Relaxed structures: Sn(100) on TiO2(001) (anatase structure)

The metal film is strained to fit the substrate, and the learned potential PET-MAD placed it. DFT then relaxed the substrate's upper half and the film's two nearest planes, with the rest of the film rigid.

The substrate's slab alone (40 O and 20 Ti atoms), relaxed in r2SCAN+rVV10:
60
Lattice="3.7757 7.5513 0 -7.5513 3.7757 0 0 0 31.0404" pbc="T T F"
O 0.001 1.686 5.5
O -3.775 5.462 5.5
O 0.001 5.462 5.5
O -3.775 9.238 5.5
O 0.001 9.238 5.5
Ti 0.001 0.037 6.056
Ti -3.775 3.813 6.056
Ti 0.001 3.813 6.056
Ti -3.775 7.588 6.056
Ti 0.001 7.588 6.056
O -5.663 3.582 6.418
O -1.887 3.582 6.418
O -5.663 7.357 6.418
O -1.887 7.357 6.418
O 1.888 7.357 6.418
O 0 0.092 7.98
O -3.775 3.867 7.98
O 0 3.867 7.98
O -3.775 7.643 7.98
O 0 7.643 7.98
Ti -5.662 3.743 8.373
Ti -1.887 3.743 8.373
Ti -5.662 7.518 8.373
Ti -1.887 7.518 8.373
Ti 1.889 7.518 8.373
O -1.888 1.888 8.784
O -5.663 5.663 8.784
O -1.888 5.664 8.784
O 1.888 5.663 8.784
O -1.888 9.439 8.784
O -5.731 3.784 10.351
O -1.796 3.771 10.352
O 1.828 3.761 10.354
O 1.829 7.548 10.368
O -1.783 7.567 10.369
Ti -1.886 1.855 10.751
Ti -5.668 5.648 10.771
Ti -1.798 5.637 10.785
Ti 1.819 5.631 10.802
Ti -1.892 9.415 10.752
O -3.774 2.243 11.108
O -3.771 5.788 11.128
O -0.049 1.862 11.208
O 0.021 5.68 11.187
O -3.742 9.463 11.193
O -1.894 5.45 12.693
O 1.918 5.359 12.717
O -5.664 5.515 12.705
O -2.019 1.609 12.758
O -1.777 9.249 12.767
Ti -3.776 2.286 12.979
Ti -3.743 5.78 13.025
Ti -0.022 1.613 13.112
Ti -3.786 9.341 13.085
Ti -0.003 5.099 13.308
O -3.778 3.881 13.647
O -3.711 7.462 13.643
O -3.769 11.072 13.671
O -0.076 3.225 13.85
O 0.014 6.144 14.551

The strained film alone (32 Sn atoms), relaxed in r2SCAN+rVV10:
32
Lattice="3.7757 7.5513 0 -7.5513 3.7757 0 0 0 31.0404" pbc="T T F"
Sn -0.037 9.431 15.945
Sn -0.989 2.778 16.643
Sn -5.656 7.541 16.591
Sn -4.876 4.632 16.726
Sn 0.79 6.571 16.675
Sn 3.623 7.467 16.748
Sn -2.814 8.494 16.75
Sn -2.04 5.606 16.782
Sn -3.227 2.05 18.931
Sn 1.923 6.94 19.532
Sn -5.091 7.717 19.505
Sn -0.411 2.99 19.584
Sn -6.558 4.095 19.561
Sn -3.712 5.002 19.555
Sn -0.889 5.967 19.558
Sn -2.221 8.673 19.633
Sn -1.154 2.739 22.487
Sn 1.678 3.683 22.487
Sn -5.638 4.391 22.487
Sn -2.806 5.335 22.487
Sn 0.026 6.279 22.487
Sn 2.858 7.223 22.487
Sn -3.042 8.402 22.487
Sn -0.21 9.346 22.487
Sn -3.278 2.031 25.421
Sn -0.446 2.975 25.421
Sn -6.346 4.155 25.421
Sn -3.514 5.099 25.421
Sn -0.682 6.043 25.421
Sn 2.15 6.987 25.421
Sn -5.166 7.695 25.421
Sn -2.334 8.639 25.421

The substrate's slab alone (40 O and 20 Ti atoms), relaxed in r2SCAN+rVV10:
60
Lattice="3.7757 7.5513 0 -7.5513 3.7757 0 0 0 31.0404" pbc="T T F"
O 0.001 1.686 5.5
O -3.775 5.462 5.5
O 0.001 5.462 5.5
O -3.775 9.238 5.5
O 0.001 9.238 5.5
Ti 0.001 0.037 6.056
Ti -3.775 3.813 6.056
Ti 0.001 3.813 6.056
Ti -3.775 7.588 6.056
Ti 0.001 7.588 6.056
O -5.663 3.582 6.418
O -1.887 3.582 6.418
O -5.663 7.357 6.418
O -1.887 7.357 6.418
O 1.888 7.357 6.418
O 0 0.092 7.98
O -3.775 3.867 7.98
O 0 3.867 7.98
O -3.775 7.643 7.98
O 0 7.643 7.98
Ti -5.662 3.743 8.373
Ti -1.887 3.743 8.373
Ti -5.662 7.518 8.373
Ti -1.887 7.518 8.373
Ti 1.889 7.518 8.373
O -1.888 1.888 8.784
O -5.663 5.663 8.784
O -1.888 5.664 8.784
O 1.888 5.663 8.784
O -1.888 9.439 8.784
O -5.663 3.776 10.367
O -1.888 3.776 10.367
O 1.888 3.776 10.367
O -1.888 7.551 10.367
O 1.888 7.551 10.367
Ti -1.888 1.854 10.777
Ti -5.663 5.63 10.777
Ti -1.888 5.63 10.777
Ti 1.888 5.63 10.777
Ti -1.888 9.406 10.777
O -3.776 1.979 11.169
O 0 1.979 11.169
O -3.776 5.755 11.169
O 0 5.755 11.169
O -3.776 9.531 11.169
O -1.887 1.693 12.731
O -5.663 5.468 12.731
O -1.887 5.468 12.731
O 1.888 5.468 12.731
O -1.888 9.244 12.731
Ti -3.775 1.923 13.093
Ti 0 1.923 13.093
Ti -3.775 5.699 13.093
Ti 0 5.699 13.093
Ti -3.775 9.474 13.093
O -3.775 3.572 13.649
O 0.001 3.572 13.649
O -3.775 7.348 13.649
O 0.001 7.348 13.649
O -3.775 11.124 13.649

The strained film alone (32 Sn atoms), relaxed in r2SCAN+rVV10:
32
Lattice="3.7757 7.5513 0 -7.5513 3.7757 0 0 0 31.0404" pbc="T T F"
Sn -1.397 2.678 15.935
Sn 1.435 3.622 15.935
Sn -5.236 4.545 15.919
Sn -2.404 5.489 15.919
Sn 0.427 6.433 15.919
Sn 3.259 7.377 15.919
Sn -3.284 8.342 15.935
Sn -0.453 9.286 15.935
Sn -2.992 2.144 18.721
Sn -0.161 3.088 18.721
Sn -6.386 4.159 18.718
Sn -3.554 5.103 18.718
Sn -0.723 6.047 18.718
Sn 2.109 6.991 18.718
Sn -4.88 7.807 18.721
Sn -2.049 8.751 18.721
Sn -1.046 2.792 21.667
Sn 1.786 3.736 21.667
Sn -5.529 4.444 21.667
Sn -2.698 5.388 21.667
Sn 0.134 6.332 21.667
Sn 2.966 7.275 21.667
Sn -2.934 8.455 21.667
Sn -0.102 9.399 21.667
Sn -3.17 2.084 24.601
Sn -0.338 3.028 24.601
Sn -6.237 4.208 24.601
Sn -3.406 5.152 24.601
Sn -0.574 6.096 24.601
Sn 2.258 7.04 24.601
Sn -5.057 7.747 24.601
Sn -2.226 8.691 24.601
